Relaxed structures: P42/m La2Pd2O5(110) on P42/mnm MgF2(101)

1 cell of La2Pd2O5(110) on 2 of MgF2(101), with [001] along [10-1]; the film is strained by −2.1% and −2.9% in the plane and +2.7% along its normal. The learned potential PET-MAD placed the film on the substrate, for up to three pairs of terminations. DFT then relaxed up to 6 Å on each side of the interface, with the rest of the substrate held and the rest of the film rigid, and the same atoms of each slab alone.

The interface (64 F, 20 La, 32 Mg, 50 O and 20 Pd atoms), relaxed in r2SCAN+rVV10:
186
Lattice="0 5.495 0 -9.1727 0 0 0 0 57.6" pbc="T T F"
F -8.264 2.258 6.905
F -3.678 2.258 6.905
F -7.792 5.004 6.903
F -3.205 5.004 6.903
Mg -9.043 0.723 7.692
Mg -4.457 0.723 7.692
Mg -7.01 3.471 7.691
Mg -2.424 3.471 7.691
F -5.986 1.837 8.358
F -1.399 1.837 8.358
F -5.483 4.585 8.36
F -0.896 4.585 8.36
F -8.271 0.598 9.482
F -3.684 0.598 9.482
F -7.782 3.345 9.482
F -3.196 3.345 9.482
Mg -6.859 1.75 10.192
Mg -2.273 1.75 10.192
Mg -4.607 4.497 10.193
Mg -0.021 4.497 10.193
F -5.982 0.156 10.957
F -1.395 0.156 10.957
F -5.484 2.903 10.957
F -0.897 2.903 10.957
F -7.784 1.682 11.968
F -3.198 1.682 11.968
F -8.268 4.429 11.968
F -3.682 4.429 11.968
Mg -6.88 0.093 12.732
Mg -2.293 0.093 12.732
Mg -4.586 2.84 12.732
Mg 0 2.84 12.732
F -5.491 1.252 13.497
F -0.905 1.252 13.497
F -5.975 3.999 13.497
F -1.388 3.999 13.497
F -7.784 0.015 14.494
F -3.198 0.015 14.494
F -8.268 2.762 14.494
F -3.682 2.762 14.494
Mg -4.586 1.173 15.258
Mg 0 1.173 15.258
Mg -6.88 3.921 15.258
Mg -2.293 3.921 15.258
F -5.975 2.332 16.023
F -1.388 2.332 16.023
F -5.491 5.08 16.023
F -0.905 5.08 16.023
F -8.268 1.095 17.02
F -3.682 1.095 17.02
F -7.784 3.842 17.02
F -3.198 3.842 17.02
Mg -6.88 2.254 17.785
Mg -2.293 2.254 17.785
Mg -4.586 5.001 17.785
Mg 0 5.001 17.785
F -5.975 0.665 18.549
F -1.388 0.665 18.549
F -5.491 3.413 18.549
F -0.905 3.413 18.549
F -7.784 2.175 19.546
F -3.198 2.175 19.546
F -8.268 4.923 19.546
F -3.682 4.923 19.546
Mg -6.88 0.587 20.311
Mg -2.293 0.587 20.311
Mg -4.586 3.334 20.311
Mg 0 3.334 20.311
F -5.455 1.712 21.073
F -0.93 1.773 21.083
F -5.968 4.503 21.094
F -1.407 4.474 21.084
F -7.8 0.546 22.071
F -3.202 0.465 22.084
F -3.651 3.2 22.089
F -8.284 3.317 22.089
Mg -0.033 1.745 22.818
Mg -4.522 1.604 22.893
Mg -2.342 4.37 22.879
Mg -6.864 4.484 22.872
F -5.931 2.84 23.436
F -0.976 0.132 23.485
F -5.486 0.101 23.697
F -1.372 2.875 23.752
F -8.23 1.517 24.505
F -7.822 4.242 24.659
F -3.137 4.402 24.739
F -3.736 1.632 24.795
Mg -6.66 2.468 25.122
Mg -0.135 5.46 25.154
Mg -2.314 2.823 25.654
Mg -4.52 5.412 25.778
F -6.318 0.901 26.122
F -5.693 3.814 26.064
F -1.002 1.359 26.174
F -0.66 4.074 26.352
O -3.344 0.197 27.459
O -3.123 2.917 27.487
La -7.581 4.371 27.846
Pd -4.555 1.625 28.131
O -5.938 0.261 28.714
La -1.44 1.558 28.671
O -5.95 2.987 28.713
Pd -2.921 4.337 28.912
O -8.743 0.201 29.325
O -8.757 2.978 29.311
Pd -5.476 4.369 30.094
La -7.091 1.613 30.337
O -2.408 0.172 30.415
O -2.368 3.016 30.405
Pd -3.756 1.612 30.906
La -0.373 4.334 31.132
O -5.149 0.29 31.494
O -5.153 2.942 31.486
O -7.891 0.238 32.397
O -7.893 2.963 32.403
La -3.477 4.352 32.6
Pd -0.091 1.597 32.96
O -1.473 0.17 33.352
O -1.479 3.005 33.36
La -5.972 1.611 33.548
Pd -7.504 4.351 33.858
O -4.252 0.223 34.332
O -4.251 2.987 34.336
Pd -0.992 4.346 34.807
La -2.532 1.595 35.121
O -7.025 0.197 35.308
O -7.025 3.032 35.316
Pd -8.411 1.607 35.708
La -4.973 4.351 36.104
O -0.618 0.251 36.255
O -0.629 2.951 36.26
O -3.284 0.254 37.257
O -3.296 2.952 37.262
La -8.114 4.351 37.412
Pd -4.677 1.597 37.808
O -6.06 0.17 38.2
O -6.066 3.005 38.208
La -1.385 1.611 38.396
Pd -2.917 4.351 38.706
O -8.838 0.223 39.18
O -8.837 2.987 39.184
Pd -5.578 4.346 39.655
La -7.119 1.595 39.969
O -2.439 0.197 40.156
O -2.439 3.032 40.164
Pd -3.825 1.607 40.556
La -0.387 4.351 40.952
O -5.205 0.251 41.102
O -5.215 2.951 41.108
O -7.87 0.254 42.105
O -7.883 2.952 42.11
La -3.528 4.351 42.26
Pd -0.091 1.597 42.656
O -1.473 0.17 43.047
O -1.479 3.005 43.056
La -5.972 1.611 43.244
Pd -7.504 4.351 43.554
O -4.252 0.223 44.028
O -4.251 2.987 44.032
Pd -0.992 4.346 44.503
La -2.532 1.595 44.817
O -7.025 0.197 45.004
O -7.025 3.032 45.012
Pd -8.411 1.607 45.404
La -5.002 4.356 45.772
O -0.614 0.246 45.962
O -0.615 2.961 45.966
O -3.304 0.262 46.923
O -3.302 2.957 46.925
La -8.13 4.349 47.148
Pd -4.722 1.61 47.408
O -6.119 0.203 47.82
O -6.126 3.01 47.822
La -1.43 1.607 48.06
Pd -2.973 4.358 48.357
O -8.928 0.203 49.062
O -8.928 3.008 49.059
Pd -5.604 4.353 49.312
La -6.987 1.602 49.617
O -2.512 0.239 49.794
O -2.514 2.978 49.79
Pd -3.978 1.607 50.257
La -0.841 4.353 50.483
O -5.359 0.252 50.701
O -5.364 2.959 50.697

The strained slab of P42/m La2Pd2O5(110) alone (20 La, 50 O and 20 Pd atoms), relaxed in r2SCAN+rVV10:
90
Lattice="0 5.495 0 -9.1727 0 0 0 0 38.4" pbc="T T F"
O -3.112 0.244 7.7
O -3.112 2.925 7.701
La -7.633 4.331 7.892
Pd -4.518 1.585 8.133
O -5.971 0.211 8.595
O -5.971 2.958 8.595
La -1.498 1.584 8.78
Pd -2.874 4.332 9.089
O -8.724 0.183 9.315
O -8.724 2.983 9.315
Pd -5.489 4.333 10.018
La -7.041 1.583 10.312
O -2.351 0.184 10.57
O -2.351 2.986 10.57
Pd -3.756 1.585 10.969
La -0.345 4.331 11.204
O -5.175 0.243 11.458
O -5.176 2.928 11.457
O -7.868 0.23 12.412
O -7.872 2.939 12.418
La -3.478 4.333 12.608
Pd -0.077 1.581 12.977
O -1.459 0.154 13.368
O -1.465 2.989 13.377
La -5.958 1.595 13.565
Pd -7.49 4.335 13.875
O -4.237 0.207 14.349
O -4.237 2.971 14.353
Pd -0.978 4.33 14.824
La -2.518 1.579 15.137
O -7.011 0.181 15.325
O -7.011 3.016 15.333
Pd -8.397 1.591 15.724
La -4.959 4.335 16.12
O -0.604 0.235 16.271
O -0.615 2.936 16.276
O -3.27 0.238 17.274
O -3.283 2.937 17.279
La -8.101 4.335 17.428
Pd -4.663 1.581 17.825
O -6.046 0.154 18.216
O -6.052 2.989 18.225
La -1.371 1.595 18.413
Pd -2.904 4.335 18.723
O -8.824 0.207 19.197
O -8.823 2.971 19.201
Pd -5.564 4.33 19.672
La -7.105 1.579 19.985
O -2.425 0.181 20.173
O -2.425 3.016 20.181
Pd -3.811 1.591 20.572
La -0.373 4.335 20.968
O -5.191 0.235 21.119
O -5.201 2.936 21.124
O -7.856 0.238 22.122
O -7.869 2.937 22.127
La -3.514 4.335 22.276
Pd -0.077 1.581 22.673
O -1.459 0.154 23.064
O -1.465 2.989 23.073
La -5.958 1.595 23.261
Pd -7.49 4.335 23.571
O -4.237 0.207 24.045
O -4.237 2.971 24.049
Pd -0.978 4.33 24.52
La -2.518 1.579 24.833
O -7.011 0.181 25.021
O -7.011 3.016 25.029
Pd -8.397 1.591 25.42
La -4.988 4.34 25.789
O -0.6 0.23 25.979
O -0.601 2.945 25.983
O -3.29 0.246 26.94
O -3.288 2.941 26.941
La -8.116 4.333 27.165
Pd -4.708 1.594 27.424
O -6.105 0.187 27.837
O -6.112 2.994 27.839
La -1.416 1.591 28.076
Pd -2.959 4.342 28.374
O -8.914 0.187 29.079
O -8.914 2.992 29.076
Pd -5.59 4.337 29.328
La -6.973 1.586 29.633
O -2.498 0.223 29.81
O -2.5 2.962 29.807
Pd -3.964 1.591 30.274
La -0.827 4.337 30.5
O -5.345 0.236 30.718
O -5.35 2.943 30.714

The interface (64 F, 20 La, 32 Mg, 50 O and 20 Pd atoms), relaxed in r2SCAN+rVV10:
186
Lattice="0 5.495 0 -9.1727 0 0 0 0 60.48" pbc="T T F"
F -8.264 2.258 7.394
F -3.678 2.258 7.394
F -7.792 5.004 7.392
F -3.205 5.004 7.392
Mg -9.043 0.723 8.181
Mg -4.457 0.723 8.181
Mg -7.01 3.471 8.18
Mg -2.424 3.471 8.18
F -5.986 1.837 8.847
F -1.399 1.837 8.847
F -5.483 4.585 8.848
F -0.896 4.585 8.848
F -8.271 0.598 9.971
F -3.684 0.598 9.971
F -7.782 3.345 9.971
F -3.196 3.345 9.971
Mg -6.859 1.75 10.681
Mg -2.273 1.75 10.681
Mg -4.607 4.497 10.681
Mg -0.021 4.497 10.681
F -5.982 0.156 11.446
F -1.395 0.156 11.446
F -5.484 2.903 11.446
F -0.897 2.903 11.446
F -7.784 1.682 12.456
F -3.198 1.682 12.456
F -8.268 4.429 12.456
F -3.682 4.429 12.456
Mg -6.88 0.093 13.221
Mg -2.293 0.093 13.221
Mg -4.586 2.84 13.221
Mg 0 2.84 13.221
F -5.491 1.252 13.985
F -0.905 1.252 13.985
F -5.975 3.999 13.985
F -1.388 3.999 13.985
F -7.784 0.015 14.982
F -3.198 0.015 14.982
F -8.268 2.762 14.982
F -3.682 2.762 14.982
Mg -4.586 1.173 15.747
Mg 0 1.173 15.747
Mg -6.88 3.921 15.747
Mg -2.293 3.921 15.747
F -5.975 2.332 16.512
F -1.388 2.332 16.512
F -5.491 5.08 16.512
F -0.905 5.08 16.512
F -8.268 1.095 17.508
F -3.682 1.095 17.508
F -7.784 3.842 17.508
F -3.198 3.842 17.508
Mg -6.88 2.254 18.273
Mg -2.293 2.254 18.273
Mg -4.586 5.001 18.273
Mg 0 5.001 18.273
F -5.975 0.665 19.038
F -1.388 0.665 19.038
F -5.491 3.413 19.038
F -0.905 3.413 19.038
F -7.784 2.175 20.035
F -3.198 2.175 20.035
F -8.268 4.923 20.035
F -3.682 4.923 20.035
Mg -6.88 0.587 20.799
Mg -2.293 0.587 20.799
Mg -4.586 3.334 20.799
Mg 0 3.334 20.799
F -0.952 1.777 21.545
F -5.988 4.489 21.536
F -5.451 1.722 21.588
F -1.394 4.496 21.608
F -7.848 0.526 22.518
F -3.165 0.516 22.638
F -8.288 3.257 22.55
F -3.675 3.278 22.616
Mg -0.118 1.705 23.297
Mg -6.916 4.462 23.261
Mg -4.514 1.686 23.417
Mg -2.302 4.381 23.455
F -5.458 0.051 24.043
F -5.973 2.864 23.982
F -0.98 0.129 24.127
F -1.365 2.881 24.244
F -8.249 1.575 24.917
F -7.849 4.377 25.011
F -3.832 1.59 25.397
F -3.119 4.336 25.405
Mg -6.973 2.734 25.609
Mg -0.018 0.114 25.81
Mg -4.715 5.378 25.845
F -6.245 1.119 26.438
F -5.745 3.887 26.492
Mg -1.98 3.025 26.607
F -0.873 1.486 26.771
F -0.496 4.223 26.973
La -4.881 2.225 28.173
O -2.865 3.545 28.367
O -2.918 0.887 28.536
Pd -4.167 4.965 29.164
La -0.911 5.018 29.722
O -5.537 0.803 29.794
O -5.571 3.626 29.765
Pd -2.524 2.248 30.006
O -8.523 0.852 30.553
O -8.529 3.661 30.553
Pd -5.147 2.236 31.201
O -2.074 3.617 31.427
La -6.883 4.987 31.37
O -2.098 0.932 31.468
Pd -3.46 5.003 31.934
La -0.032 2.26 32.224
O -4.825 0.831 32.577
O -4.829 3.67 32.555
O -7.572 0.863 33.511
O -7.568 3.657 33.506
La -3.15 2.26 33.714
Pd -8.96 5.004 34.056
O -1.17 3.578 34.447
O -1.176 0.918 34.456
La -5.669 5.018 34.644
Pd -7.201 2.263 34.954
O -3.948 0.9 35.432
O -3.948 3.63 35.428
Pd -0.689 2.258 35.903
La -2.229 5.002 36.217
O -6.722 0.944 36.412
O -6.722 3.605 36.404
Pd -8.108 5.014 36.803
La -4.67 2.263 37.2
O -0.326 0.864 37.355
O -0.315 3.658 37.35
O -2.994 0.865 38.358
O -2.981 3.661 38.353
La -7.811 2.263 38.508
Pd -4.374 5.004 38.904
O -5.763 0.918 39.304
O -5.757 3.578 39.295
La -1.082 5.018 39.492
Pd -2.615 2.263 39.802
O -8.534 0.9 40.28
O -8.535 3.63 40.276
Pd -5.275 2.258 40.751
La -6.816 5.002 41.064
O -2.136 0.944 41.26
O -2.136 3.605 41.252
Pd -3.522 5.014 41.651
La -0.084 2.263 42.048
O -4.912 0.864 42.203
O -4.902 3.658 42.198
O -7.58 0.865 43.206
O -7.567 3.661 43.201
La -3.225 2.263 43.355
Pd -8.96 5.004 43.752
O -1.17 3.578 44.143
O -1.176 0.918 44.152
La -5.669 5.018 44.34
Pd -7.201 2.263 44.65
O -3.948 0.9 45.128
O -3.948 3.63 45.124
Pd -0.689 2.258 45.599
La -2.229 5.002 45.912
O -6.722 0.944 46.108
O -6.722 3.605 46.1
Pd -8.108 5.014 46.499
La -4.723 2.268 46.875
O -0.331 0.861 47.038
O -0.33 3.666 47.032
O -3.004 0.872 48.028
O -3.005 3.668 48.028
La -7.893 2.265 48.294
Pd -4.387 5.018 48.581
O -5.788 0.925 48.983
O -5.783 3.611 48.982
La -1.029 5.017 49.243
Pd -2.672 2.27 49.431
O -8.545 0.869 49.977
O -8.542 3.669 49.973
Pd -5.337 2.268 50.415
La -6.934 5.014 50.697
O -2.298 0.917 50.928
O -2.3 3.623 50.931
Pd -3.684 5.017 51.392
O -5.003 0.939 51.937
O -5.002 3.598 51.938
La -3.199 2.266 52.498

The strained slab of P42/m La2Pd2O5(110) alone (20 La, 50 O and 20 Pd atoms), relaxed in r2SCAN+rVV10:
90
Lattice="0 5.495 0 -9.1727 0 0 0 0 38.4" pbc="T T F"
La -4.872 2.445 6.962
O -3.083 1.109 7.561
O -3.084 3.78 7.561
Pd -4.41 5.192 8.116
O -5.806 1.095 8.522
O -5.806 3.795 8.522
La -1.196 5.192 8.809
Pd -2.753 2.445 9.078
O -8.754 1.038 9.523
O -8.755 3.848 9.523
Pd -5.422 2.445 10.021
La -7.075 5.19 10.223
O -2.317 1.1 10.512
O -2.317 3.79 10.513
Pd -3.719 5.192 10.899
La -0.229 2.443 11.214
O -5.104 1.044 11.435
O -5.103 3.845 11.435
O -7.784 1.035 12.441
O -7.779 3.853 12.436
La -3.398 2.444 12.619
Pd -0.014 5.188 12.979
O -1.403 1.101 13.379
O -1.397 3.761 13.371
La -5.895 5.202 13.568
Pd -7.427 2.447 13.877
O -4.174 1.083 14.356
O -4.175 3.813 14.351
Pd -0.915 2.441 14.826
La -2.456 5.186 15.14
O -6.948 1.127 15.335
O -6.949 3.788 15.328
Pd -8.335 5.197 15.727
La -4.896 2.446 16.123
O -0.552 1.047 16.279
O -0.541 3.841 16.274
O -3.22 1.048 17.281
O -3.207 3.844 17.276
La -8.038 2.446 17.431
Pd -4.6 5.188 17.827
O -5.989 1.101 18.227
O -5.983 3.761 18.219
La -1.309 5.202 18.415
Pd -2.841 2.447 18.725
O -8.76 1.083 19.204
O -8.761 3.813 19.199
Pd -5.501 2.441 19.674
La -7.042 5.186 19.988
O -2.362 1.127 20.183
O -2.362 3.788 20.175
Pd -3.748 5.197 20.575
La -0.31 2.446 20.971
O -5.138 1.047 21.127
O -5.128 3.841 21.122
O -7.806 1.048 22.129
O -7.794 3.844 22.124
La -3.451 2.446 22.279
Pd -0.014 5.188 22.675
O -1.403 1.101 23.075
O -1.397 3.761 23.067
La -5.895 5.202 23.263
Pd -7.427 2.447 23.573
O -4.175 3.813 24.047
O -4.174 1.083 24.052
Pd -0.915 2.441 24.522
La -2.456 5.186 24.836
O -6.948 1.127 25.031
O -6.949 3.788 25.023
Pd -8.335 5.197 25.423
La -4.949 2.451 25.799
O -0.557 1.044 25.961
O -0.556 3.849 25.955
O -3.23 1.055 26.951
O -3.232 3.851 26.951
La -8.119 2.448 27.217
Pd -4.614 5.201 27.505
O -6.015 1.109 27.906
O -6.009 3.794 27.905
La -1.255 5.201 28.167
Pd -2.898 2.454 28.355
O -8.771 1.052 28.9
O -8.769 3.852 28.896
Pd -5.564 2.452 29.339
La -7.16 5.198 29.62
O -2.524 1.1 29.851
O -2.526 3.806 29.854
Pd -3.91 5.201 30.315
O -5.229 1.122 30.86
O -5.228 3.782 30.861
La -3.425 2.45 31.421
